Relaxed structures from a DFT study of the Σ59 (7-13)[11-2] symmetric tilt grain boundary in diamond-cubic C

They can include metastable forms and reference structures, such as a clean host or a free molecule. Learned potentials proposed many of the starting structures, and made any amorphous part.

One form of the boundary (C90), relaxed in r2SCAN:
90
Lattice="4.3601 0 0 0.7267 5.5818 0 0 0 21.3207" pbc="T T T"
C 3.995 1.45 0.263
C 1.819 3.459 0.334
C 3.267 3.844 0.696
C 0.363 0.235 0.814
C 1.818 0.608 1.15
C 3.994 2.6 1.284
C 1.093 2.982 1.611
C 3.269 4.973 1.745
C 4.723 5.347 2.08
C 1.82 1.738 2.199
C 3.268 2.123 2.56
C 1.092 4.132 2.632
C 2.538 4.501 3.028
C 4 0.879 3.152
C 1.084 1.258 3.488
C 3.255 3.273 3.582
C 4.743 3.67 3.859
C 1.838 0.035 4.131
C 1.05 2.443 4.428
C 3.294 0.398 4.47
C 2.464 2.752 4.837
C 4.795 4.719 5.015
C 3.213 1.583 5.447
C 1.887 5.063 5.461
C 4.572 2.3 5.656
C 2.612 3.805 5.911
C 4.134 3.825 6.03
C 1.293 0.308 6.778
C 2.454 1.292 6.778
C 0.952 1.72 6.778
C 4.134 3.825 7.525
C 2.612 3.805 7.644
C 4.572 2.3 7.899
C 3.213 1.583 8.108
C 1.887 5.063 8.094
C 4.795 4.719 8.54
C 2.464 2.752 8.718
C 3.294 0.398 9.085
C 1.05 2.443 9.127
C 1.838 0.035 9.424
C 4.743 3.67 9.696
C 3.255 3.273 9.974
C 1.084 1.258 10.068
C 4 0.879 10.404
C 2.538 4.501 10.528
C 1.092 4.132 10.924
C 3.268 2.123 10.995
C 1.82 1.738 11.357
C 4.723 5.347 11.475
C 3.269 4.973 11.811
C 1.093 2.982 11.944
C 3.994 2.6 12.271
C 1.818 0.608 12.405
C 0.363 0.235 12.741
C 3.267 3.844 12.859
C 1.819 3.459 13.221
C 3.995 1.45 13.292
C 2.549 1.081 13.688
C 1.087 4.703 13.812
C 4.003 4.324 14.148
C 1.832 2.309 14.242
C 0.344 1.912 14.52
C 3.249 5.547 14.791
C 4.037 3.139 15.089
C 1.793 5.184 15.13
C 2.622 2.83 15.497
C 0.292 0.863 15.675
C 3.2 0.519 16.122
C 1.874 3.999 16.108
C 0.514 3.281 16.317
C 2.475 1.777 16.572
C 0.953 1.757 16.691
C 4.134 3.862 17.438
C 2.633 4.289 17.438
C 3.794 5.274 17.438
C 0.953 1.757 18.185
C 2.475 1.777 18.304
C 0.514 3.281 18.559
C 3.2 0.519 18.754
C 1.874 3.999 18.768
C 0.292 0.863 19.201
C 2.622 2.83 19.379
C 1.793 5.184 19.746
C 4.037 3.139 19.787
C 3.249 5.547 20.085
C 0.344 1.912 20.356
C 1.832 2.309 20.634
C 4.003 4.324 20.728
C 1.087 4.703 21.064
C 2.549 1.081 21.188

One form of the boundary (C88), relaxed in r2SCAN:
88
Lattice="4.3601 0 0 0.7267 5.5818 0 0 0 20.7444" pbc="T T T"
C 2.229 5.405 0.07
C 2.962 0.192 0.413
C 0.788 2.174 0.513
C 2.242 2.549 0.868
C 4.415 4.554 0.997
C 1.508 4.936 1.333
C 2.964 1.31 1.465
C 4.416 1.696 1.796
C 2.239 3.708 1.877
C 3.682 4.077 2.284
C 0.783 0.463 2.397
C 2.226 0.836 2.767
C 4.408 2.846 2.816
C 1.523 3.245 3.096
C 3.699 5.19 3.418
C 2.225 2.042 3.705
C 0.805 5.566 3.7
C 3.636 2.336 4.075
C 1.539 4.29 4.199
C 4.407 1.189 4.625
C 2.975 4.58 4.775
C 1.362 1.914 4.886
C 3.752 3.31 5.222
C 0.879 3.558 5.31
C 1.506 1.173 6.119
C 4.344 1.099 6.202
C 2.648 5.214 6.176
C 1.375 4.328 6.581
C 3.599 2.358 6.665
C 2.189 1.959 7.154
C 4.935 5.526 7.157
C 3.532 5.227 7.507
C 1.434 3.217 7.651
C 4.314 2.858 7.95
C 2.148 0.856 8.192
C 0.656 0.461 8.463
C 3.559 4.065 8.536
C 2.126 3.684 8.924
C 4.3 1.701 9.029
C 2.858 1.32 9.429
C 1.394 4.914 9.503
C 4.299 4.539 9.833
C 2.124 2.561 9.976
C 0.672 2.177 10.316
C 2.858 0.177 10.443
C 2.125 5.39 10.785
C 4.299 3.408 10.885
C 2.845 3.033 11.24
C 0.672 1.028 11.369
C 3.579 0.646 11.705
C 2.123 4.272 11.837
C 2.848 1.873 12.249
C 0.671 3.885 12.168
C 1.405 1.505 12.656
C 4.304 5.118 12.769
C 2.86 4.746 13.139
C 0.678 2.736 13.188
C 3.563 2.337 13.468
C 1.388 0.392 13.79
C 4.282 0.016 14.072
C 2.862 3.54 14.077
C 1.451 3.246 14.447
C 3.548 1.292 14.571
C 0.68 4.393 14.998
C 2.112 1.002 15.147
C 3.724 3.668 15.258
C 1.335 2.272 15.595
C 4.208 2.024 15.682
C 2.438 0.368 16.548
C 3.581 4.408 16.491
C 0.742 4.483 16.574
C 3.712 1.254 16.953
C 1.488 3.224 17.037
C 0.151 0.056 17.529
C 2.898 3.623 17.526
C 1.555 0.354 17.879
C 3.653 2.365 18.023
C 0.773 2.724 18.323
C 2.939 4.725 18.565
C 4.431 5.121 18.835
C 1.528 1.517 18.908
C 2.961 1.898 19.296
C 0.787 3.881 19.401
C 2.229 4.262 19.801
C 3.693 0.667 19.875
C 0.788 1.043 20.205
C 2.963 3.021 20.348
C 4.415 3.405 20.688

One form of the boundary (C88), relaxed in r2SCAN:
88
Lattice="4.3601 0 0 0.7267 5.5818 0 0 0 20.5561" pbc="T T T"
C 2.072 4.573 0.195
C 3.53 0.967 0.298
C 0.621 1.343 0.65
C 2.798 3.335 0.773
C 4.247 3.714 1.136
C 1.345 0.122 1.228
C 2.801 0.494 1.58
C 0.618 2.482 1.705
C 2.075 2.861 2.04
C 4.249 4.855 2.185
C 1.35 5.234 2.488
C 2.801 1.621 2.622
C 4.249 2.004 2.989
C 2.077 4.016 3.054
C 0.616 0.752 3.541
C 3.504 4.378 3.493
C 2.066 1.15 3.898
C 4.252 3.156 4.052
C 1.394 3.564 4.288
C 3.498 5.527 4.585
C 4.237 0.241 4.816
C 2.083 2.342 4.84
C 3.474 2.58 5.339
C 1.34 4.609 5.423
C 4.282 1.368 5.734
C 1.233 2.132 5.977
C 2.667 5.307 6.043
C 0.84 3.566 6.513
C 3.748 3.242 6.755
C 1.59 1.113 6.937
C 0.125 0.91 7.265
C 2.982 4.395 7.265
C 1.557 4.019 7.725
C 3.766 2.094 7.851
C 2.336 1.643 8.162
C 0.796 5.272 8.237
C 3.725 4.898 8.577
C 1.571 2.895 8.75
C 4.474 2.546 9.107
C 2.295 0.534 9.195
C 0.825 0.172 9.529
C 3.739 3.766 9.655
C 2.293 3.376 10.01
C 4.468 1.395 10.134
C 3.015 1.009 10.473
C 1.557 4.615 10.577
C 4.466 4.239 10.928
C 2.289 2.247 11.051
C 0.84 1.868 11.414
C 3.742 5.46 11.506
C 2.286 5.088 11.858
C 4.469 3.1 11.983
C 3.012 2.72 12.318
C 0.837 0.726 12.463
C 3.737 0.348 12.766
C 2.286 3.961 12.9
C 3.01 1.566 13.333
C 0.838 3.578 13.267
C 1.583 1.204 13.771
C 4.471 4.83 13.819
C 3.021 4.432 14.176
C 0.835 2.426 14.33
C 3.693 2.017 14.566
C 1.588 0.055 14.863
C 3.004 3.239 15.118
C 0.85 5.34 15.094
C 1.613 3.001 15.617
C 3.747 0.973 15.701
C 0.805 4.213 16.012
C 2.42 0.275 16.321
C 3.853 3.45 16.255
C 4.247 2.016 16.791
C 1.338 2.34 17.034
C 3.497 4.469 17.215
C 2.105 1.187 17.543
C 4.962 4.672 17.543
C 3.529 1.563 18.003
C 1.321 3.488 18.129
C 2.751 3.939 18.44
C 4.291 0.31 18.515
C 1.361 0.684 18.855
C 3.515 2.687 19.028
C 0.612 3.036 19.385
C 2.792 5.048 19.473
C 4.262 5.409 19.807
C 1.348 1.816 19.933
C 2.794 2.206 20.288
C 0.618 4.187 20.412

One form of the boundary (C172), relaxed in r2SCAN:
172
Lattice="5.0868 5.5818 0 -3.6334 5.5818 0 0 0 20.2369" pbc="T T T"
C 0.8 2.285 0.008
C 1.525 7.882 0.014
C 2.259 2.665 0.37
C 2.973 8.25 0.353
C 0.058 4.659 0.483
C 0.806 10.255 0.494
C -2.827 5.029 0.827
C 1.517 5.053 0.817
C 3.703 7.02 0.925
C -0.654 7.014 0.962
C 0.071 1.807 1.273
C 0.797 7.411 1.309
C -2.115 3.802 1.43
C 2.267 3.831 1.359
C -0.671 4.182 1.752
C 3.703 4.201 1.799
C -2.826 6.146 1.876
C 1.506 6.167 1.857
C -1.386 6.545 2.246
C 2.972 6.542 2.193
C 0.063 2.956 2.277
C 0.805 8.566 2.395
C 1.578 3.388 2.565
C -0.684 5.29 2.835
C 2.235 8.893 2.774
C 3.697 5.344 2.874
C 0.734 5.682 3.109
C -3.535 5.661 3.185
C -1.33 7.772 3.205
C 2.957 7.63 3.253
C -0.719 2.421 3.5
C 1.482 4.491 3.613
C 0.119 8.086 3.681
C -2.804 4.409 3.921
C 0.085 1.302 3.999
C -1.333 4.697 4.205
C 2.741 5.278 4.177
C 0.844 6.778 4.163
C 1.365 2.082 4.295
C 2.351 6.849 4.477
C -0.598 3.375 4.638
C 0.882 3.592 4.682
C 0.16 8.908 5.086
C -1.174 5.666 5.332
C 0.194 6.42 5.434
C 0.008 1.07 5.49
C 2.885 4.498 5.481
C -2.122 6.831 5.457
C 1.593 9.62 5.453
C -0.785 2.317 5.931
C 1.44 4.16 5.927
C 2.843 7.421 6.108
C -0.106 7.78 6.092
C 1.292 10.982 6.305
C 0.693 5.424 6.472
C -1.51 7.505 6.556
C 3.537 5.075 6.738
C 2.066 8.629 6.687
C -0.777 5.168 6.81
C 1.376 3.116 6.999
C -0.105 2.76 7.239
C 2.832 6.313 7.27
C 0.675 8.254 7.26
C -1.492 6.336 7.498
C -2.98 5.895 7.678
C 1.412 5.943 7.695
C 3.565 3.942 7.815
C -0.844 3.965 7.779
C -2.274 3.572 8.071
C 2.11 3.584 8.22
C -0.089 1.576 8.254
C 0.681 7.157 8.31
C 3.556 6.792 8.582
C -2.995 4.787 8.709
C -0.782 6.79 8.71
C 1.392 4.812 8.759
C -0.081 4.43 9.082
C 0.65 10.006 9.078
C 2.111 2.447 9.245
C 2.83 8.017 9.164
C 0.652 2.049 9.56
C 1.397 7.64 9.56
C -0.789 5.642 9.693
C 3.554 5.659 9.653
C -2.253 5.266 10.008
C 2.108 5.281 10.026
C -0.072 3.282 10.132
C 0.653 8.879 10.126
C -1.52 2.914 10.472
C -0.806 8.498 10.489
C 0.647 0.909 10.613
C 1.396 6.504 10.601
C -0.064 6.11 10.935
C 4.28 6.135 10.945
C -2.25 4.144 11.043
C 2.107 4.149 11.08
C 0.657 3.753 11.428
C 1.383 9.357 11.392
C -0.814 7.332 11.477
C 3.568 7.362 11.549
C -2.25 6.963 11.918
C 2.125 6.981 11.871
C -0.052 4.997 11.976
C 4.279 5.018 11.994
C -1.518 4.622 12.312
C 2.84 4.619 12.365
C 1.39 8.207 12.395
C 0.648 2.597 12.513
C -0.125 7.775 12.684
C -0.782 2.27 12.892
C -2.244 5.819 12.992
C 2.137 5.874 12.953
C 0.719 5.482 13.227
C 2.783 3.392 13.324
C 4.989 5.502 13.304
C -1.504 3.534 13.372
C 2.173 8.742 13.618
C -0.029 6.672 13.731
C 1.335 3.078 13.8
C 4.257 6.755 14.04
C 1.369 9.862 14.117
C 0.61 4.385 14.282
C -1.288 5.886 14.295
C 2.787 6.466 14.324
C 0.088 9.082 14.414
C -0.898 4.314 14.595
C 0.572 7.572 14.8
C 2.051 7.788 14.757
C 1.293 2.256 15.205
C 2.628 5.498 15.451
C -0.14 1.543 15.571
C 3.576 4.332 15.576
C 1.259 4.744 15.553
C -1.431 6.666 15.6
C 1.445 10.094 15.608
C 0.013 7.003 16.045
C 2.238 8.846 16.05
C 1.559 3.384 16.21
C -1.39 3.743 16.226
C 0.161 0.182 16.424
C 0.76 5.739 16.59
C 2.964 3.659 16.674
C -0.613 2.534 16.806
C 2.231 5.996 16.929
C -2.084 6.089 16.856
C 0.078 8.048 17.118
C 0.778 2.909 17.378
C -1.379 4.85 17.389
C 1.558 8.404 17.358
C 2.945 4.827 17.616
C 0.042 5.221 17.813
C 4.433 5.268 17.796
C -2.111 7.222 17.934
C 2.297 7.199 17.898
C 3.727 7.591 18.19
C -0.656 7.58 18.338
C 0.772 4.006 18.429
C 1.543 9.587 18.372
C -2.102 4.372 18.7
C 2.235 4.373 18.829
C 4.448 6.377 18.827
C 0.062 6.352 18.878
C 0.804 1.158 19.196
C 1.534 6.733 19.201
C -1.377 3.147 19.283
C -0.658 8.716 19.364
C 0.057 3.523 19.678
C 0.801 9.114 19.679
C -2.1 5.504 19.771
C 2.242 5.522 19.811
C -0.654 5.883 20.144
C 3.707 5.898 20.126

One form of the boundary (C88), relaxed in r2SCAN:
88
Lattice="4.3601 0 0 0.7267 5.5818 0 0 0 20.3792" pbc="T T T"
C 3.949 1.191 0.234
C 1.759 3.175 0.359
C 3.225 3.533 0.682
C 1.051 5.547 0.767
C 1.774 0.326 1.15
C 3.936 2.324 1.319
C 1.012 2.707 1.672
C 3.257 4.637 1.702
C 4.698 5.08 1.997
C 1.755 1.467 2.204
C 3.195 1.809 2.636
C 1.064 3.929 2.66
C 2.528 4.131 2.964
C 3.938 0.579 3.069
C 1.041 0.924 3.394
C 3.066 2.787 3.873
C 2.545 5.243 3.888
C 4.878 4.19 4.11
C 3.951 5.416 4.239
C 0.893 1.75 4.634
C 4.357 2.968 4.698
C 1.649 4.821 4.957
C 2.186 2.385 5.144
C 0.477 0.571 5.587
C 3.394 0.236 5.738
C 1.821 3.71 5.923
C 2.593 1.384 6.309
C 4.719 3.357 6.251
C 1.177 0.982 6.793
C 4.026 4.595 6.784
C 2.591 4.194 7.166
C 0.404 2.23 7.3
C 3.319 1.856 7.61
C 1.871 5.427 7.781
C 4.765 5.06 8.091
C 2.599 3.073 8.216
C 1.136 2.706 8.56
C 3.309 0.71 8.659
C 1.866 0.322 9.039
C 4.772 3.921 9.146
C 3.325 3.544 9.503
C 1.136 1.57 9.597
C 4.04 1.184 9.934
C 2.59 4.776 10.08
C 1.138 4.391 10.424
C 3.328 2.407 10.549
C 1.862 2.049 10.872
C 4.035 0.035 10.957
C 3.312 5.255 11.339
C 1.151 3.257 11.508
C 1.83 0.945 11.892
C 4.075 2.875 11.861
C 0.389 0.502 12.187
C 3.332 4.115 12.394
C 4.023 1.653 12.85
C 1.892 3.773 12.825
C 2.559 1.45 13.154
C 1.148 5.003 13.259
C 4.046 4.658 13.583
C 2.541 0.339 14.078
C 2.021 2.795 14.063
C 0.209 1.391 14.299
C 1.136 0.166 14.428
C 4.194 3.832 14.824
C 0.73 2.614 14.888
C 3.438 0.761 15.146
C 2.901 3.197 15.333
C 4.61 5.011 15.777
C 1.693 5.345 15.928
C 3.266 1.872 16.112
C 0.368 2.225 16.441
C 2.494 4.198 16.499
C 1.061 0.987 16.974
C 3.91 4.6 16.982
C 2.495 1.388 17.355
C 4.683 3.352 17.489
C 1.768 3.726 17.8
C 3.216 0.155 17.97
C 0.322 0.521 18.28
C 2.488 2.508 18.406
C 3.951 2.876 18.75
C 1.778 4.872 18.849
C 3.221 5.26 19.229
C 0.315 1.661 19.336
C 1.762 2.038 19.692
C 3.951 4.012 19.786
C 1.046 4.398 20.124
C 2.497 0.806 20.27

The cleaved cell (C90, net moment 2 μB), relaxed in r2SCAN:
90
Lattice="4.3601 0 0 0.7267 5.5818 0 0 0 34.3207" pbc="T T F"
C 0.966 1.686 6.864
C 2.398 1.254 7.064
C 1.36 0.418 7.244
C 4.029 3.844 7.743
C 4.532 2.367 7.921
C 2.703 3.866 8.018
C 3.243 1.599 8.258
C 1.884 5.058 8.35
C 4.781 4.745 8.7
C 2.467 2.735 8.9
C 1.039 2.442 9.235
C 3.308 0.414 9.263
C 1.845 0.045 9.646
C 4.73 3.652 9.848
C 1.079 1.266 10.23
C 3.262 3.255 10.174
C 4.005 0.881 10.583
C 2.547 4.496 10.72
C 1.093 4.124 11.088
C 3.271 2.118 11.184
C 1.818 1.744 11.529
C 4.726 5.34 11.647
C 3.273 4.968 11.995
C 1.094 2.979 12.119
C 3.998 2.595 12.456
C 1.818 0.606 12.579
C 0.367 0.229 12.916
C 3.271 3.84 13.043
C 1.822 3.456 13.398
C 3.999 1.444 13.471
C 2.551 1.078 13.864
C 1.09 4.699 13.99
C 4.007 4.32 14.329
C 1.834 2.305 14.419
C 0.347 1.906 14.699
C 3.252 5.543 14.97
C 4.04 3.134 15.268
C 1.796 5.18 15.309
C 2.625 2.825 15.676
C 0.295 0.859 15.854
C 3.203 0.515 16.301
C 1.877 3.994 16.286
C 0.518 3.277 16.496
C 2.478 1.773 16.75
C 0.957 1.752 16.87
C 4.138 3.858 17.617
C 2.636 4.285 17.617
C 3.797 5.27 17.617
C 0.957 1.753 18.364
C 2.478 1.773 18.483
C 0.518 3.277 18.738
C 3.203 0.515 18.933
C 1.877 3.995 18.947
C 0.295 0.859 19.38
C 2.626 2.826 19.558
C 1.796 5.18 19.924
C 4.04 3.135 19.965
C 3.252 5.544 20.264
C 0.347 1.907 20.536
C 1.834 2.305 20.815
C 4.007 4.32 20.904
C 1.091 4.7 21.242
C 2.551 1.079 21.37
C 3.998 1.445 21.764
C 1.822 3.457 21.835
C 3.272 3.841 22.19
C 0.368 0.228 22.315
C 1.818 0.607 22.656
C 3.996 2.598 22.78
C 1.094 2.979 23.114
C 3.274 4.969 23.236
C 4.727 5.339 23.584
C 1.817 1.748 23.709
C 3.268 2.122 24.058
C 1.094 4.119 24.146
C 2.547 4.495 24.51
C 4.01 0.879 24.639
C 1.083 1.269 25.006
C 3.259 3.269 25.063
C 4.719 3.646 25.387
C 1.842 0.063 25.595
C 3.306 0.424 25.963
C 1.042 2.411 26.039
C 2.401 2.718 26.453
C 4.792 4.756 26.535
C 3.321 1.653 26.834
C 1.884 5.029 26.775
C 4.424 2.382 27.185
C 2.668 3.923 27.263
C 4.028 3.825 27.457
